Relaxed structures: Fm-3m Fe3Si(100) on Fm-3m SrO(100)

4 cells of Fe3Si(100) on 5 of SrO(100), with [01-1] along [01-3]; the film is strained by +2.6% and +2.6% in the plane and −2.9% along its normal. The learned potential PET-MAD placed the film on the substrate, for up to three pairs of terminations. DFT then relaxed up to 6 Å on each side of the interface, with the rest of the substrate held and the rest of the film rigid, and the same atoms of each slab alone.

The interface (60 Fe, 35 O, 20 Si and 35 Sr atoms), relaxed in r2SCAN+rVV10:
150
Lattice="3.6408 7.2816 0 -7.2816 3.6408 0 0 0 44.8" pbc="T T F"
Sr 0 0 7.064
O -1.821 1.816 7.134
Sr -3.641 3.641 7.064
Sr 0 3.641 7.064
O -5.462 5.457 7.134
O -1.822 5.457 7.134
O 1.819 5.457 7.134
Sr -3.641 7.282 7.064
Sr 0 7.282 7.064
O -1.822 9.098 7.134
O -0.001 0.001 9.615
Sr -1.82 1.822 9.614
O -3.642 3.642 9.615
O -0.001 3.642 9.615
Sr -5.461 5.463 9.614
Sr -1.82 5.463 9.614
Sr 1.821 5.463 9.614
O -3.642 7.283 9.615
O -0.001 7.283 9.615
Sr -1.82 9.104 9.614
Sr 0 0 12.195
O -1.82 1.82 12.195
Sr -3.641 3.641 12.195
Sr 0 3.641 12.195
O -5.461 5.461 12.195
O -1.82 5.461 12.195
O 1.82 5.461 12.195
Sr -3.641 7.282 12.195
Sr 0 7.282 12.195
O -1.82 9.102 12.195
O 0 0 14.77
Sr -1.82 1.82 14.77
O -3.641 3.641 14.77
O 0 3.641 14.77
Sr -5.461 5.461 14.77
Sr -1.82 5.461 14.77
Sr 1.82 5.461 14.77
O -3.641 7.282 14.77
O 0 7.282 14.77
Sr -1.82 9.102 14.77
Sr 0 0 17.344
O -1.82 1.82 17.344
Sr -3.641 3.641 17.344
Sr 0 3.641 17.344
O -5.461 5.461 17.344
O -1.82 5.461 17.344
O 1.82 5.461 17.344
Sr -3.641 7.282 17.344
Sr 0 7.282 17.344
O -1.82 9.102 17.344
Sr -1.799 1.813 19.895
O -3.664 3.639 19.917
Sr -1.806 5.439 19.892
Sr -5.466 5.469 19.932
Sr 1.817 5.454 19.928
O 0.04 7.248 19.922
O -3.675 7.29 19.931
Sr -1.805 9.095 19.893
O 0.048 3.651 19.953
O -3.632 10.9 19.954
O -1.797 1.798 22.292
O -1.826 5.43 22.28
O -1.773 9.043 22.337
Sr -3.607 3.513 22.468
O -5.492 5.518 22.519
Sr -3.495 7.287 22.464
Sr 0.004 7.284 22.523
Sr 3.627 7.287 22.541
Sr -0.151 3.668 22.661
O 1.881 5.535 22.823
Fe -5.354 5.481 24.357
Fe 1.877 5.589 24.808
Si -2.47 1.756 25.401
Si -0.639 5.362 25.443
Fe -1.428 8.156 25.439
Si -5.815 3.492 25.453
Fe -3.299 4.534 25.454
Si -4.095 7.072 25.495
Fe -0.531 0.789 26.463
Fe 1.136 4.111 26.531
Fe 0.52 7.083 26.526
Fe -3.423 9.08 26.501
Fe -1.387 3.453 26.612
Fe -4.136 2.632 26.739
Fe -2.308 6.301 26.727
Fe -5.15 5.361 26.793
Fe -2.32 1.649 28.03
Fe -0.498 5.302 28.032
Si 2.165 6.183 28.042
Si -1.427 8.098 28.03
Si 0.298 2.536 28.12
Fe -6.062 3.485 28.051
Si -3.205 4.429 28.075
Fe -4.175 7.215 28.058
Fe -0.557 0.735 29.416
Fe -4.175 2.596 29.396
Fe -1.458 3.498 29.409
Fe 1.278 4.392 29.407
Fe -5.073 5.315 29.377
Fe -2.336 6.263 29.391
Fe 0.369 7.134 29.385
Fe -3.27 8.968 29.404
Si -2.358 1.678 30.746
Fe 0.372 2.588 30.746
Si -5.999 3.498 30.746
Fe -3.269 4.408 30.746
Si -0.538 5.319 30.746
Fe 2.193 6.229 30.746
Si -4.179 7.139 30.746
Fe -1.448 8.049 30.746
Fe -0.538 0.768 32.108
Fe -4.179 2.588 32.108
Fe -1.448 3.498 32.108
Fe 1.282 4.408 32.108
Fe -5.089 5.319 32.108
Fe -2.358 6.229 32.108
Fe 0.372 7.139 32.108
Fe -3.269 8.959 32.108
Fe -2.358 1.678 33.469
Si 0.372 2.588 33.469
Fe -5.999 3.498 33.469
Si -3.269 4.408 33.469
Fe -0.538 5.319 33.469
Si 2.193 6.229 33.469
Fe -4.179 7.139 33.469
Si -1.448 8.049 33.469
Fe -0.538 0.768 34.831
Fe -4.179 2.588 34.831
Fe -1.448 3.498 34.831
Fe 1.282 4.408 34.831
Fe -5.089 5.319 34.831
Fe -2.358 6.229 34.831
Fe 0.372 7.139 34.831
Fe -3.269 8.959 34.831
Si -2.358 1.678 36.192
Fe 0.372 2.588 36.192
Si -5.999 3.498 36.192
Fe -3.269 4.408 36.192
Si -0.538 5.319 36.192
Fe 2.193 6.229 36.192
Si -4.179 7.139 36.192
Fe -1.448 8.049 36.192
Fe -0.538 0.768 37.553
Fe -4.179 2.588 37.553
Fe -1.448 3.498 37.553
Fe 1.282 4.408 37.553
Fe -5.089 5.319 37.553
Fe -2.358 6.229 37.553
Fe 0.372 7.139 37.553
Fe -3.269 8.959 37.553

The strained slab of Fm-3m Fe3Si(100) alone (60 Fe and 20 Si atoms), relaxed in r2SCAN+rVV10:
80
Lattice="3.6408 7.2816 0 -7.2816 3.6408 0 0 0 25.6" pbc="T T F"
Fe 1.146 2.563 6.736
Fe -2.495 4.384 6.736
Fe 2.966 6.204 6.736
Fe -0.675 8.024 6.736
Si -1.585 1.653 6.829
Si -5.226 3.473 6.829
Si 0.236 5.294 6.829
Si -3.405 7.114 6.829
Fe 0.236 0.743 8.017
Fe -3.405 2.563 8.017
Fe -0.675 3.473 8.017
Fe 2.056 4.384 8.017
Fe -4.315 5.294 8.017
Fe -1.585 6.204 8.017
Fe 1.146 7.114 8.017
Fe -2.495 8.935 8.017
Fe -1.585 1.653 9.429
Si 1.146 2.563 9.407
Fe -5.225 3.473 9.429
Si -2.495 4.384 9.407
Fe 0.236 5.294 9.429
Si 2.966 6.204 9.407
Fe -3.405 7.114 9.429
Si -0.674 8.024 9.407
Fe 0.236 0.743 10.771
Fe -3.405 2.563 10.771
Fe -0.675 3.473 10.771
Fe 2.056 4.384 10.771
Fe -4.315 5.294 10.771
Fe -1.585 6.204 10.771
Fe 1.146 7.114 10.771
Fe -2.495 8.935 10.771
Si -1.585 1.653 12.119
Fe 1.146 2.563 12.119
Si -5.225 3.473 12.119
Fe -2.495 4.384 12.119
Si 0.236 5.294 12.119
Fe 2.966 6.204 12.119
Si -3.405 7.114 12.119
Fe -0.674 8.024 12.119
Fe 0.236 0.743 13.481
Fe -3.405 2.563 13.481
Fe -0.675 3.473 13.481
Fe 2.056 4.384 13.481
Fe -4.315 5.294 13.481
Fe -1.585 6.204 13.481
Fe 1.146 7.114 13.481
Fe -2.495 8.935 13.481
Fe -1.585 1.653 14.842
Si 1.146 2.563 14.842
Fe -5.225 3.473 14.842
Si -2.495 4.384 14.842
Fe 0.236 5.294 14.842
Si 2.966 6.204 14.842
Fe -3.405 7.114 14.842
Si -0.674 8.024 14.842
Fe 0.236 0.743 16.203
Fe -3.405 2.563 16.203
Fe -0.675 3.473 16.203
Fe 2.056 4.384 16.203
Fe -4.315 5.294 16.203
Fe -1.585 6.204 16.203
Fe 1.146 7.114 16.203
Fe -2.495 8.935 16.203
Si -1.585 1.653 17.565
Fe 1.146 2.563 17.565
Si -5.225 3.473 17.565
Fe -2.495 4.384 17.565
Si 0.236 5.294 17.565
Fe 2.966 6.204 17.565
Si -3.405 7.114 17.565
Fe -0.674 8.024 17.565
Fe 0.236 0.743 18.926
Fe -3.405 2.563 18.926
Fe -0.675 3.473 18.926
Fe 2.056 4.384 18.926
Fe -4.315 5.294 18.926
Fe -1.585 6.204 18.926
Fe 1.146 7.114 18.926
Fe -2.495 8.935 18.926

The strained slab of Fm-3m Fe3Si(100) alone (60 Fe and 20 Si atoms), relaxed in r2SCAN+rVV10:
80
Lattice="3.6408 7.2816 0 -7.2816 3.6408 0 0 0 25.6" pbc="T T F"
Fe -0.178 0.278 6.648
Fe -3.819 2.098 6.648
Fe -1.037 3.026 6.648
Fe 1.643 3.919 6.648
Fe -4.677 4.846 6.648
Fe -1.998 5.739 6.648
Fe 0.784 6.666 6.648
Fe -2.857 8.487 6.648
Si -1.977 1.209 8.12
Fe 0.76 2.101 8.071
Si -5.618 3.029 8.12
Fe -2.881 3.921 8.071
Si -0.156 4.85 8.12
Fe 2.58 5.742 8.071
Si -3.797 6.67 8.12
Fe -1.061 7.562 8.071
Fe -0.155 0.286 9.421
Fe -3.796 2.106 9.421
Fe -1.059 3.018 9.421
Fe 1.665 3.926 9.421
Fe -4.7 4.839 9.421
Fe -1.976 5.747 9.421
Fe 0.761 6.659 9.421
Fe -2.88 8.48 9.421
Fe -1.973 1.198 10.772
Si 0.758 2.106 10.775
Fe -5.614 3.018 10.772
Si -2.882 3.926 10.775
Fe -0.153 4.838 10.773
Si 2.579 5.747 10.775
Fe -3.793 6.659 10.772
Si -1.062 7.567 10.775
Fe -0.152 0.287 12.119
Fe -3.793 2.108 12.119
Fe -1.063 3.018 12.119
Fe 1.668 3.928 12.119
Fe -4.704 4.838 12.119
Fe -1.973 5.748 12.119
Fe 0.758 6.659 12.119
Fe -2.883 8.479 12.119
Si -1.973 1.198 13.481
Fe 0.758 2.108 13.481
Si -5.614 3.018 13.481
Fe -2.883 3.928 13.481
Si -0.152 4.838 13.481
Fe 2.578 5.748 13.481
Si -3.793 6.659 13.481
Fe -1.063 7.569 13.481
Fe -0.152 0.287 14.842
Fe -3.793 2.108 14.842
Fe -1.063 3.018 14.842
Fe 1.668 3.928 14.842
Fe -4.704 4.838 14.842
Fe -1.973 5.748 14.842
Fe 0.758 6.659 14.842
Fe -2.883 8.479 14.842
Fe -1.973 1.198 16.203
Si 0.758 2.108 16.203
Fe -5.614 3.018 16.203
Si -2.883 3.928 16.203
Fe -0.152 4.838 16.203
Si 2.578 5.748 16.203
Fe -3.793 6.659 16.203
Si -1.063 7.569 16.203
Fe -0.152 0.287 17.565
Fe -3.793 2.108 17.565
Fe -1.063 3.018 17.565
Fe 1.668 3.928 17.565
Fe -4.704 4.838 17.565
Fe -1.973 5.748 17.565
Fe 0.758 6.659 17.565
Fe -2.883 8.479 17.565
Si -1.973 1.198 18.926
Fe 0.758 2.108 18.926
Si -5.614 3.018 18.926
Fe -2.883 3.928 18.926
Si -0.152 4.838 18.926
Fe 2.578 5.748 18.926
Si -3.793 6.659 18.926
Fe -1.063 7.569 18.926
